Relaxed structures from a DFT study of the gas-phase abstraction Si(CH3)3(N(CH3)2) + OH → Si(CH3)3(N(CH2)(CH3)) + H2O

They can include metastable forms and fragments. Learned potentials proposed many of the starting structures.

The reactants' complex (5 C, 16 H, 1 N, 1 O and 1 Si atoms, doublet), relaxed in ωB97X-D3(BJ):
24
pbc="F F F"
C 2.133 -0.204 0.181
H 2.383 -1.261 -0.034
H 2.071 -0.065 1.267
H 2.953 0.433 -0.188
N 0.884 0.188 -0.445
C 0.945 0.18 -1.893
H 1.756 0.84 -2.246
H 1.14 -0.835 -2.291
H -0.002 0.538 -2.322
Si -0.647 -0.181 0.359
C -0.471 0.082 2.193
H 0.2 -0.656 2.659
H -0.093 1.093 2.399
H -1.46 -0.028 2.669
C -2.011 0.866 -0.366
H -2.96 0.61 0.134
H -1.81 1.934 -0.202
H -2.156 0.689 -1.443
C -1.044 -1.986 0.027
H -1.156 -2.184 -1.052
H -1.986 -2.278 0.518
H -0.25 -2.647 0.41
O 0.857 2.278 0.286
H 0.724 2.594 -0.621
